Relaxed structures from a DFT study of an adlayer of cod on Al-terminated θ-CuAl2(001)

They can include metastable forms and reference structures, such as a clean host or a free molecule. Learned potentials proposed many of the starting structures, and made any amorphous part.

A slab (Al80C40Cu30H60), relaxed in rev-vdW-DF2 with the first 60 atoms held:
210
Lattice="13.5152 0 0 0 13.5152 0 0 0 27.5" pbc="T T F"
Al 2.275 0.068 6
Al 5.474 0.428 6
Al 13.447 2.275 6
Al 3.131 2.635 6
Al 7.681 2.771 6
Al 10.88 3.131 6
Al 5.338 4.978 6
Al 8.537 5.338 6
Al 13.087 5.474 6
Al 2.771 5.834 6
Al 10.744 7.681 6
Al 0.428 8.041 6
Al 4.978 8.177 6
Al 8.177 8.537 6
Al 2.635 10.384 6
Al 5.834 10.744 6
Al 10.384 10.88 6
Al 0.068 11.24 6
Al 8.041 13.087 6
Al 11.24 13.447 6
Cu 0 0 7.218
Cu 9.461 1.352 7.218
Cu 5.406 2.703 7.218
Cu 1.352 4.055 7.218
Cu 10.812 5.406 7.218
Cu 6.758 6.758 7.218
Cu 2.703 8.109 7.218
Cu 12.164 9.461 7.218
Cu 8.109 10.812 7.218
Cu 4.055 12.164 7.218
Al 3.987 0.924 8.435
Al 7.186 1.284 8.435
Al 11.736 1.419 8.435
Al 1.419 1.779 8.435
Al 9.393 3.627 8.435
Al 12.591 3.987 8.435
Al 3.627 4.122 8.435
Al 6.826 4.482 8.435
Al 1.284 6.33 8.435
Al 4.482 6.69 8.435
Al 9.033 6.826 8.435
Al 12.232 7.186 8.435
Al 6.69 9.033 8.435
Al 9.889 9.393 8.435
Al 0.924 9.529 8.435
Al 4.122 9.889 8.435
Al 12.096 11.736 8.435
Al 1.779 12.096 8.435
Al 6.33 12.232 8.435
Al 9.529 12.591 8.435
Cu 0 0 9.653
Cu 9.461 1.352 9.653
Cu 5.406 2.703 9.653
Cu 1.352 4.055 9.653
Cu 10.812 5.406 9.653
Cu 6.758 6.758 9.653
Cu 2.703 8.109 9.653
Cu 12.164 9.461 9.653
Cu 8.109 10.812 9.653
Cu 4.055 12.164 9.653
Al 10.978 3.102 10.731
Al 5.469 0.41 10.798
Al 13.509 2.265 10.813
Al 7.684 2.784 10.828
Al 5.288 5.001 10.774
Al 13.123 5.532 10.764
Al 10.718 7.68 10.802
Al 5.014 8.223 10.76
Al 2.606 10.377 10.784
Al 0.052 11.232 10.793
Al 8.034 13.059 10.798
Al 2.301 0.083 10.915
Al 3.137 2.601 10.913
Al 8.547 5.383 10.888
Al 2.734 5.862 10.874
Al 0.449 8.064 10.897
Al 8.162 8.545 10.859
Al 5.876 10.755 10.898
Al 10.39 10.872 10.914
Al 11.231 13.381 10.867
Cu 9.46 1.321 12.111
Cu 5.424 2.67 12.148
Cu 1.398 4.102 12.149
Cu 10.792 5.396 12.103
Cu 6.796 6.779 12.143
Cu 2.678 8.109 12.094
Cu 12.184 9.447 12.141
Cu 8.121 10.797 12.139
Cu 4.086 12.124 12.141
Cu 0.01 13.487 12.107
Al 7.113 0.926 12.989
Al 11.791 1.566 13.002
Al 9.415 3.575 12.967
Al 6.885 4.464 13.005
Al 12.338 7.093 13.001
Al 9.869 9.162 13.046
Al 4.254 9.766 12.977
Al 1.762 11.807 12.987
Al 12.632 4.072 13.094
Al 3.74 4.293 13.058
Al 4.538 6.819 13.127
Al 1.232 1.853 13.213
Al 9.486 12.591 13.187
Al 4.315 0.748 13.349
Al 9.017 6.685 13.429
Al 6.921 8.954 13.447
Al 12.589 11.544 13.381
Al 1.474 6.301 13.463
Al 0.892 9.234 13.502
Al 6.267 11.844 13.585
C 8.174 4.243 14.798
H 8.971 3.475 15.009
C 3.388 1.005 15.146
C 1.913 1.46 15.073
C 10.297 12.48 15.064
H 6.551 2.818 15.168
C 8.729 5.634 15.151
C 11.762 11.998 15.156
H 1.265 0.594 15.33
H 10.858 5.275 15.427
C 1.446 6.948 15.414
C 1.12 8.453 15.384
C 6.855 9.527 15.416
H 3.178 12.372 15.443
H 9.001 0.652 15.547
H 10.712 1.059 15.457
C 6.27 10.953 15.465
H 9.664 11.675 15.484
H 12.386 12.86 15.467
H 3.975 1.829 15.598
C 6.966 3.731 15.637
H 6.157 4.488 15.603
H 0.537 3.005 15.71
H 7.929 6.18 15.679
H 3.085 9.333 15.737
H 7.914 9.565 15.736
H 5.192 10.886 15.712
C 10.009 0.279 15.82
H 2.237 3.476 15.803
H 2.48 6.786 15.778
H 5.13 8.244 15.771
H 0.103 8.573 15.799
H 11.504 9.923 15.778
C 1.542 2.634 15.993
C 9.996 5.646 16.015
H 12.949 6.408 15.984
C 3.602 13.247 15.976
H 0.569 5.061 16.051
C 11.99 10.849 16.148
H 4.683 13.055 16.056
H 6.683 7.518 16.197
C 6.114 8.464 16.238
C 2.075 9.335 16.197
H 1.733 10.388 16.163
H 13.07 10.629 16.197
H 6.66 12.967 16.22
C 0.468 6.136 16.272
H 10.233 6.698 16.266
H 8.04 11.887 16.265
C 6.956 11.923 16.446
H 8.102 2.673 17.135
C 7.261 3.387 17.117
H 9.928 3.744 17.064
C 9.934 4.817 17.324
H 1.902 13.245 17.332
C 10.077 0.248 17.368
C 3.002 13.259 17.405
C 1.488 2.352 17.515
H 6.382 2.84 17.499
H 10.382 11.139 17.579
C 11.483 11.108 17.59
H 9.659 1.2 17.737
H 0.817 1.488 17.67
H 2.782 7.954 17.717
C 5.848 8.812 17.723
C 2.227 8.907 17.683
H 9.394 12.974 17.724
C 0.62 6.304 17.807
H 5.092 9.612 17.761
H 10.863 4.996 17.893
H 3.299 12.322 17.909
C 11.441 0.059 17.975
H 0.999 3.214 17.997
C 7.54 4.562 18.014
C 6.715 11.693 17.96
C 8.731 5.164 18.142
H 1.677 6.112 18.064
H 5.63 11.576 18.128
C 12.041 12.385 18.131
C 3.464 0.937 18.179
C 2.814 2.109 18.183
H 5.402 7.928 18.211
H 2.845 9.656 18.204
H 11.772 10.248 18.216
H 11.954 0.962 18.322
H 0.035 5.505 18.294
C 0.179 7.63 18.369
C 0.901 8.76 18.358
C 7.083 9.247 18.442
C 7.473 10.526 18.53
H 7.013 12.612 18.495
H 6.694 4.941 18.598
H 13.038 12.347 18.587
H 4.43 0.858 18.692
H 3.262 2.959 18.709
H 8.82 6.02 18.819
H 12.698 7.655 18.826
H 0.469 9.665 18.799
H 7.726 8.464 18.86
H 8.421 10.754 19.03

A slab (Al80C40Cu30H60), relaxed in rev-vdW-DF2 with the first 60 atoms held:
210
Lattice="13.5152 0 0 0 13.5152 0 0 0 27.5" pbc="T T F"
Al 2.275 0.068 6
Al 5.474 0.428 6
Al 13.447 2.275 6
Al 3.131 2.635 6
Al 7.681 2.771 6
Al 10.88 3.131 6
Al 5.338 4.978 6
Al 8.537 5.338 6
Al 13.087 5.474 6
Al 2.771 5.834 6
Al 10.744 7.681 6
Al 0.428 8.041 6
Al 4.978 8.177 6
Al 8.177 8.537 6
Al 2.635 10.384 6
Al 5.834 10.744 6
Al 10.384 10.88 6
Al 0.068 11.24 6
Al 8.041 13.087 6
Al 11.24 13.447 6
Cu 0 0 7.218
Cu 9.461 1.352 7.218
Cu 5.406 2.703 7.218
Cu 1.352 4.055 7.218
Cu 10.812 5.406 7.218
Cu 6.758 6.758 7.218
Cu 2.703 8.109 7.218
Cu 12.164 9.461 7.218
Cu 8.109 10.812 7.218
Cu 4.055 12.164 7.218
Al 3.987 0.924 8.435
Al 7.186 1.284 8.435
Al 11.736 1.419 8.435
Al 1.419 1.779 8.435
Al 9.393 3.627 8.435
Al 12.591 3.987 8.435
Al 3.627 4.122 8.435
Al 6.826 4.482 8.435
Al 1.284 6.33 8.435
Al 4.482 6.69 8.435
Al 9.033 6.826 8.435
Al 12.232 7.186 8.435
Al 6.69 9.033 8.435
Al 9.889 9.393 8.435
Al 0.924 9.529 8.435
Al 4.122 9.889 8.435
Al 12.096 11.736 8.435
Al 1.779 12.096 8.435
Al 6.33 12.232 8.435
Al 9.529 12.591 8.435
Cu 0 0 9.653
Cu 9.461 1.352 9.653
Cu 5.406 2.703 9.653
Cu 1.352 4.055 9.653
Cu 10.812 5.406 9.653
Cu 6.758 6.758 9.653
Cu 2.703 8.109 9.653
Cu 12.164 9.461 9.653
Cu 8.109 10.812 9.653
Cu 4.055 12.164 9.653
Al 5.011 8.227 10.742
Al 5.477 0.404 10.816
Al 13.441 2.287 10.799
Al 7.708 2.797 10.84
Al 5.304 4.997 10.769
Al 13.124 5.532 10.751
Al 10.732 7.671 10.804
Al 8.175 8.544 10.837
Al 2.615 10.374 10.787
Al 0.057 11.23 10.792
Al 8.041 13.069 10.82
Al 2.3 0.077 10.904
Al 3.127 2.599 10.894
Al 10.869 3.14 10.851
Al 8.572 5.354 10.912
Al 2.744 5.862 10.869
Al 0.46 8.066 10.888
Al 5.883 10.757 10.889
Al 10.399 10.876 10.91
Al 11.227 13.402 10.866
Cu 5.403 2.638 12.15
Cu 1.406 4.101 12.145
Cu 10.816 5.406 12.096
Cu 6.811 6.8 12.137
Cu 2.691 8.106 12.097
Cu 12.189 9.433 12.147
Cu 8.132 10.802 12.131
Cu 4.095 12.115 12.144
Cu 0.007 13.479 12.103
Cu 9.468 1.373 12.156
Al 7.158 0.98 13.035
Al 11.819 1.558 13.025
Al 6.851 4.454 12.97
Al 12.389 7.072 12.998
Al 9.86 9.13 13.017
Al 4.288 9.749 12.978
Al 1.779 11.794 12.985
Al 1.323 1.814 13.141
Al 12.651 4.078 13.095
Al 3.753 4.296 13.052
Al 4.561 6.826 13.121
Al 9.548 12.582 13.167
Al 4.423 0.689 13.415
Al 9.555 3.604 13.372
Al 12.634 11.518 13.389
Al 1.532 6.284 13.494
Al 9.028 6.592 13.473
Al 6.988 8.944 13.459
Al 0.901 9.198 13.515
Al 6.291 11.841 13.578
C 1.961 1.426 15.021
C 10.337 12.371 15.054
C 3.432 0.979 15.168
C 11.815 11.949 15.166
H 1.304 0.562 15.261
C 9.344 4.256 15.32
C 9.083 5.771 15.344
C 1.542 6.946 15.435
C 1.129 8.428 15.412
C 6.913 9.528 15.419
H 9.718 11.526 15.419
H 10.639 0.957 15.501
C 6.295 10.938 15.457
H 3.224 12.349 15.494
H 12.402 12.837 15.474
H 8.957 0.449 15.566
H 3.999 1.813 15.626
H 0.579 3.013 15.561
H 7.32 3.527 15.657
H 10.359 4.062 15.72
H 8.047 5.943 15.699
H 7.972 9.599 15.734
H 5.217 10.854 15.698
C 9.98 0.13 15.84
H 2.283 3.432 15.753
H 2.594 6.874 15.769
H 5.241 8.176 15.77
H 0.096 8.509 15.799
H 11.653 9.865 15.781
C 1.553 2.614 15.908
H 13.187 5.914 15.861
H 11.086 6.356 15.934
H 1.863 10.417 15.939
H 9.91 7.672 16.012
H 3.096 9.157 15.963
C 3.617 13.237 16.03
H 8.587 2.37 16.074
C 8.326 3.44 16.12
C 10.043 6.591 16.221
H 6.822 7.522 16.209
C 6.21 8.443 16.242
C 2.041 9.362 16.228
H 13.187 10.647 16.189
C 12.097 10.81 16.154
H 6.674 12.963 16.191
H 4.695 13.057 16.164
C 0.668 6.059 16.326
H 8.05 11.878 16.269
H 1.123 5.06 16.391
C 6.964 11.922 16.434
H 1.856 13.237 17.307
C 10.035 0.066 17.387
C 1.402 2.344 17.425
C 2.952 13.269 17.43
H 0.731 1.475 17.547
C 8.191 3.866 17.608
H 7.675 4.84 17.648
H 10.496 10.985 17.614
C 11.598 11.029 17.606
H 13.339 7.504 17.717
C 5.91 8.789 17.722
H 5.117 9.556 17.743
H 9.42 12.729 17.718
H 9.537 0.972 17.77
C 9.882 6.41 17.753
C 0.438 6.588 17.765
C 1.874 9.29 17.77
H 0.873 3.205 17.869
C 6.694 11.707 17.946
H 8.826 6.62 17.999
H 0.802 9.437 17.995
H 3.24 12.348 17.964
C 11.406 13.484 17.997
H 7.54 3.139 18.121
H 5.608 11.565 18.09
C 3.36 0.965 18.206
C 2.691 2.126 18.167
H 5.497 7.887 18.203
H 2.399 10.155 18.207
H 11.952 10.187 18.226
C 12.081 12.336 18.15
H 11.861 0.905 18.341
C 9.522 3.962 18.286
C 10.28 5.069 18.306
H 13.364 5.837 18.318
H 10.478 7.194 18.251
C 2.374 8.035 18.433
C 1.73 6.861 18.466
C 7.114 9.275 18.463
C 7.466 10.565 18.547
H 6.958 12.639 18.475
H 13.077 12.356 18.606
H 3.103 2.99 18.701
H 9.928 3.045 18.728
H 4.302 0.91 18.762
H 11.27 5.008 18.771
H 3.344 8.106 18.933
H 7.765 8.52 18.916
H 2.204 6.016 18.978
H 8.391 10.822 19.073

A slab (Al80C40Cu30H60), relaxed in rev-vdW-DF2 with the first 60 atoms held:
210
Lattice="13.5152 0 0 0 13.5152 0 0 0 27.5" pbc="T T F"
Al 2.275 0.068 6
Al 5.474 0.428 6
Al 13.447 2.275 6
Al 3.131 2.635 6
Al 7.681 2.771 6
Al 10.88 3.131 6
Al 5.338 4.978 6
Al 8.537 5.338 6
Al 13.087 5.474 6
Al 2.771 5.834 6
Al 10.744 7.681 6
Al 0.428 8.041 6
Al 4.978 8.177 6
Al 8.177 8.537 6
Al 2.635 10.384 6
Al 5.834 10.744 6
Al 10.384 10.88 6
Al 0.068 11.24 6
Al 8.041 13.087 6
Al 11.24 13.447 6
Cu 0 0 7.218
Cu 9.461 1.352 7.218
Cu 5.406 2.703 7.218
Cu 1.352 4.055 7.218
Cu 10.812 5.406 7.218
Cu 6.758 6.758 7.218
Cu 2.703 8.109 7.218
Cu 12.164 9.461 7.218
Cu 8.109 10.812 7.218
Cu 4.055 12.164 7.218
Al 3.987 0.924 8.435
Al 7.186 1.284 8.435
Al 11.736 1.419 8.435
Al 1.419 1.779 8.435
Al 9.393 3.627 8.435
Al 12.591 3.987 8.435
Al 3.627 4.122 8.435
Al 6.826 4.482 8.435
Al 1.284 6.33 8.435
Al 4.482 6.69 8.435
Al 9.033 6.826 8.435
Al 12.232 7.186 8.435
Al 6.69 9.033 8.435
Al 9.889 9.393 8.435
Al 0.924 9.529 8.435
Al 4.122 9.889 8.435
Al 12.096 11.736 8.435
Al 1.779 12.096 8.435
Al 6.33 12.232 8.435
Al 9.529 12.591 8.435
Cu 0 0 9.653
Cu 9.461 1.352 9.653
Cu 5.406 2.703 9.653
Cu 1.352 4.055 9.653
Cu 10.812 5.406 9.653
Cu 6.758 6.758 9.653
Cu 2.703 8.109 9.653
Cu 12.164 9.461 9.653
Cu 8.109 10.812 9.653
Cu 4.055 12.164 9.653
Al 10.987 3.101 10.719
Al 5.479 0.404 10.785
Al 0.012 2.26 10.826
Al 7.679 2.777 10.836
Al 5.284 5.003 10.772
Al 13.122 5.53 10.765
Al 10.718 7.679 10.798
Al 5.014 8.229 10.763
Al 2.602 10.38 10.78
Al 0.048 11.234 10.791
Al 8.04 13.057 10.802
Al 2.295 0.083 10.908
Al 3.133 2.603 10.915
Al 8.542 5.38 10.886
Al 2.729 5.861 10.879
Al 0.447 8.062 10.896
Al 8.164 8.545 10.857
Al 5.878 10.76 10.908
Al 10.386 10.871 10.919
Al 11.226 13.376 10.868
Cu 9.438 1.316 12.111
Cu 5.424 2.679 12.141
Cu 10.783 5.398 12.101
Cu 6.795 6.776 12.138
Cu 2.676 8.114 12.091
Cu 12.18 9.443 12.134
Cu 8.12 10.796 12.147
Cu 4.089 12.128 12.138
Cu 0.006 13.5 12.115
Cu 1.396 4.093 12.162
Al 7.056 0.902 12.999
Al 11.747 1.573 12.989
Al 9.41 3.574 12.958
Al 6.878 4.466 13.012
Al 12.326 7.095 13.003
Al 9.869 9.155 13.047
Al 4.229 9.782 12.983
Al 1.747 11.814 12.979
Al 12.618 4.094 13.098
Al 3.74 4.3 13.06
Al 4.536 6.825 13.125
Al 4.105 0.835 13.211
Al 9.427 12.608 13.226
Al 1.023 1.921 13.354
Al 9.007 6.684 13.438
Al 6.885 8.953 13.412
Al 12.553 11.548 13.358
Al 1.462 6.312 13.452
Al 0.88 9.247 13.487
Al 6.259 11.831 13.628
C 8.162 4.243 14.798
H 8.962 3.472 14.988
C 3.276 1.036 15.064
C 11.742 12.007 15.139
C 10.287 12.525 15.085
C 1.799 1.48 15.161
H 6.532 2.823 15.161
C 8.726 5.628 15.161
H 3.079 12.398 15.332
H 1.183 0.601 15.448
H 10.786 1.1 15.404
H 10.864 5.28 15.394
C 1.452 6.967 15.398
C 1.1 8.466 15.368
C 6.861 9.481 15.394
H 12.39 12.856 15.436
H 3.901 1.851 15.484
C 6.282 10.908 15.499
H 9.068 0.753 15.573
C 6.969 3.716 15.65
H 9.647 11.754 15.556
H 6.168 4.483 15.658
H 7.937 6.172 15.71
H 2.494 6.824 15.746
H 3.043 9.399 15.699
H 7.936 9.485 15.669
H 4.667 13.044 15.73
C 10.073 0.352 15.815
H 6.377 7.396 15.783
H 0.081 8.568 15.782
H 11.429 9.951 15.799
H 5.215 10.809 15.774
C 3.588 13.255 15.821
H 2.176 3.479 15.906
H 0.485 2.971 16.015
H 0.609 5.066 16.035
C 10.007 5.625 16.006
H 12.973 6.4 16.005
H 5.038 8.509 16.041
H 1.67 10.411 16.149
H 13.035 10.601 16.15
C 11.963 10.863 16.136
H 7.906 12.239 16.086
C 1.525 2.618 16.156
C 6.127 8.393 16.197
C 2.04 9.368 16.173
C 0.501 6.138 16.269
H 10.24 6.67 16.287
C 6.969 11.847 16.51
H 6.333 12.737 16.671
H 9.965 3.689 16.991
H 8.134 2.6 17.081
C 7.297 3.319 17.109
C 9.976 4.753 17.288
C 3.204 13.225 17.323
C 10.207 0.354 17.358
H 2.104 13.186 17.405
H 6.425 2.763 17.492
H 10.426 11.24 17.628
C 11.525 11.167 17.593
H 9.842 1.33 17.723
C 1.677 2.293 17.664
H 2.812 8.004 17.675
C 6.409 8.327 17.72
C 2.229 8.941 17.654
H 8.07 10.443 17.739
H 10.918 4.913 17.84
C 0.685 6.295 17.801
H 3.593 12.286 17.753
H 9.51 13.115 17.759
C 11.586 0.126 17.917
H 1.05 1.41 17.88
H 7.505 8.357 17.865
C 7.313 11.232 17.888
C 7.603 4.461 18.037
H 1.753 6.125 18.032
C 3.742 0.9 18.05
C 8.794 5.066 18.148
H 6.08 7.34 18.085
C 12.148 12.435 18.082
H 12.145 1.017 18.221
C 3.082 2.062 18.152
H 1.238 3.131 18.23
H 2.836 9.709 18.158
H 11.811 10.31 18.224
H 0.129 5.48 18.296
H 4.766 0.832 18.437
C 0.228 7.609 18.379
C 0.921 8.757 18.354
C 5.731 9.399 18.527
H 7.787 12.016 18.503
H 13.159 12.371 18.502
H 3.58 2.912 18.631
C 6.128 10.675 18.608
H 6.775 4.815 18.66
H 8.897 5.901 18.85
H 0.475 9.649 18.808
H 12.758 7.609 18.859
H 4.832 9.097 19.073
H 5.539 11.374 19.212

A slab (Al80C48Cu30H72), relaxed in rev-vdW-DF2 with the first 60 atoms held:
230
Lattice="13.5152 0 0 0 13.5152 0 0 0 27.5" pbc="T T F"
Al 2.275 0.068 6
Al 5.474 0.428 6
Al 13.447 2.275 6
Al 3.131 2.635 6
Al 7.681 2.771 6
Al 10.88 3.131 6
Al 5.338 4.978 6
Al 8.537 5.338 6
Al 13.087 5.474 6
Al 2.771 5.834 6
Al 10.744 7.681 6
Al 0.428 8.041 6
Al 4.978 8.177 6
Al 8.177 8.537 6
Al 2.635 10.384 6
Al 5.834 10.744 6
Al 10.384 10.88 6
Al 0.068 11.24 6
Al 8.041 13.087 6
Al 11.24 13.447 6
Cu 0 0 7.218
Cu 9.461 1.352 7.218
Cu 5.406 2.703 7.218
Cu 1.352 4.055 7.218
Cu 10.812 5.406 7.218
Cu 6.758 6.758 7.218
Cu 2.703 8.109 7.218
Cu 12.164 9.461 7.218
Cu 8.109 10.812 7.218
Cu 4.055 12.164 7.218
Al 3.987 0.924 8.435
Al 7.186 1.284 8.435
Al 11.736 1.419 8.435
Al 1.419 1.779 8.435
Al 9.393 3.627 8.435
Al 12.591 3.987 8.435
Al 3.627 4.122 8.435
Al 6.826 4.482 8.435
Al 1.284 6.33 8.435
Al 4.482 6.69 8.435
Al 9.033 6.826 8.435
Al 12.232 7.186 8.435
Al 6.69 9.033 8.435
Al 9.889 9.393 8.435
Al 0.924 9.529 8.435
Al 4.122 9.889 8.435
Al 12.096 11.736 8.435
Al 1.779 12.096 8.435
Al 6.33 12.232 8.435
Al 9.529 12.591 8.435
Cu 0 0 9.653
Cu 9.461 1.352 9.653
Cu 5.406 2.703 9.653
Cu 1.352 4.055 9.653
Cu 10.812 5.406 9.653
Cu 6.758 6.758 9.653
Cu 2.703 8.109 9.653
Cu 12.164 9.461 9.653
Cu 8.109 10.812 9.653
Cu 4.055 12.164 9.653
Al 13.152 5.56 10.727
Al 5.025 8.236 10.704
Al 5.476 0.39 10.796
Al 13.448 2.297 10.773
Al 10.875 3.149 10.841
Al 10.727 7.681 10.78
Al 8.166 8.531 10.831
Al 2.598 10.383 10.787
Al 0.039 11.239 10.786
Al 8.054 13.062 10.798
Al 2.306 0.107 10.892
Al 3.169 2.648 10.936
Al 7.693 2.794 10.861
Al 5.395 4.941 10.916
Al 2.831 5.853 10.881
Al 0.457 8.085 10.875
Al 5.883 10.775 10.879
Al 10.386 10.89 10.927
Al 11.217 13.419 10.889
Al 8.583 5.327 10.97
Cu 5.427 2.583 12.111
Cu 10.881 5.432 12.055
Cu 2.675 8.126 12.084
Cu 12.16 9.462 12.13
Cu 8.114 10.772 12.136
Cu 4.077 12.111 12.14
Cu 0.004 13.502 12.088
Cu 9.475 1.433 12.211
Cu 1.524 4.154 12.184
Cu 6.874 6.716 12.207
Al 4.314 9.757 12.95
Al 7.128 0.91 12.994
Al 11.874 1.584 13.012
Al 12.768 4.13 13.049
Al 12.38 7.114 13
Al 9.839 9.072 12.998
Al 1.745 11.829 12.96
Al 1.376 1.84 13.086
Al 4.601 6.969 13.091
Al 3.863 4.264 13.248
Al 6.919 4.334 13.211
Al 9.449 12.602 13.194
Al 0.843 9.263 13.436
Al 12.574 11.572 13.37
Al 4.376 0.667 13.451
Al 1.482 6.352 13.522
Al 6.998 8.904 13.497
Al 10.003 3.632 13.552
Al 9.099 6.505 13.561
Al 6.274 11.818 13.591
C 1.866 1.331 14.976
H 1.17 0.47 15.073
H 6.628 1.957 15.143
C 10.245 12.361 15.065
C 3.306 0.814 15.213
C 4.732 4.129 15.163
C 6.246 4.095 15.151
C 11.728 11.946 15.156
H 4.357 3.105 15.324
H 11.364 4.902 15.269
C 1.169 8.582 15.335
H 3.086 12.162 15.33
C 10.329 4.526 15.408
C 1.572 7.11 15.439
C 6.96 9.542 15.444
H 3.103 9.582 15.357
H 9.631 11.511 15.427
H 0.478 2.934 15.458
C 9.432 5.774 15.478
C 6.258 10.912 15.468
H 12.305 12.831 15.495
H 8.913 0.496 15.582
H 10.621 0.906 15.555
H 6.622 4.998 15.662
H 2.644 7.065 15.691
H 8.021 9.688 15.725
H 11.603 9.84 15.705
H 5.182 10.762 15.685
H 3.838 1.563 15.822
C 6.864 2.843 15.774
H 7.96 2.941 15.754
H 0.185 8.703 15.82
C 9.914 0.115 15.868
C 1.369 2.451 15.911
H 8.443 5.514 15.896
H 11.008 7.223 15.882
H 9.381 7.894 15.948
H 5.379 8.116 15.86
H 1.757 10.577 15.932
H 2.133 3.245 15.966
H 3.049 5.161 16.026
C 2.171 9.553 15.965
C 3.37 13.007 15.988
H 4.567 6.057 16.133
C 12.016 10.784 16.115
C 4.125 5.047 16.219
C 9.979 7.006 16.235
H 13.108 10.643 16.177
H 6.436 12.959 16.197
H 0.897 5.238 16.343
H 13.197 6.507 16.306
H 7.003 7.535 16.251
C 6.349 8.428 16.303
H 7.918 12.026 16.261
H 4.414 12.817 16.283
H 9.606 2.693 16.362
C 6.837 11.955 16.442
H 11.335 2.945 16.463
C 10.363 3.472 16.534
C 0.758 6.327 16.478
H 1.416 12.952 16.945
H 5.362 2.133 17.181
C 6.411 2.476 17.213
H 0.232 1.201 17.252
C 0.947 2.038 17.342
C 2.477 12.935 17.251
C 9.931 0.012 17.415
H 3.146 8.28 17.423
C 2.579 9.226 17.418
H 7.013 1.613 17.548
H 10.375 10.905 17.537
C 11.477 10.947 17.559
H 3.871 3.506 17.696
C 4.257 4.539 17.677
H 2.649 11.959 17.732
H 9.292 12.68 17.708
H 9.439 0.916 17.814
H 0.381 2.88 17.779
C 9.982 6.961 17.784
C 6.072 8.768 17.788
H 5.238 9.483 17.819
H 3.268 10.009 17.774
C 10.154 3.958 17.979
H 9.181 4.468 18.023
C 1.098 6.637 17.964
C 6.609 11.73 17.96
H 2.187 6.507 18.084
H 9.013 6.546 18.116
H 10.016 8.002 18.146
H 11.82 10.078 18.147
H 5.54 11.499 18.122
C 11.282 13.386 18.061
C 2.748 0.515 18.232
C 6.548 3.623 18.163
C 11.946 12.227 18.174
C 2.076 1.674 18.266
C 5.617 4.575 18.311
H 3.569 5.13 18.302
H 5.722 7.85 18.292
C 1.393 9.124 18.314
C 11.133 6.206 18.376
H 11.729 0.781 18.475
C 11.221 4.875 18.467
C 0.712 7.988 18.511
C 7.243 9.351 18.508
H 6.798 12.688 18.475
H 10.085 3.069 18.633
H 0.627 5.856 18.584
C 7.482 10.668 18.571
H 7.486 3.712 18.715
H 11.968 6.81 18.728
H 12.927 12.222 18.663
H 1.029 10.049 18.777
H 3.573 0.36 18.937
H 12.126 4.423 18.888
H 2.363 2.423 19.011
H 5.83 5.418 18.977
H 7.95 8.66 18.976
H 8.38 11.012 19.096
H 13.346 8.034 19.156
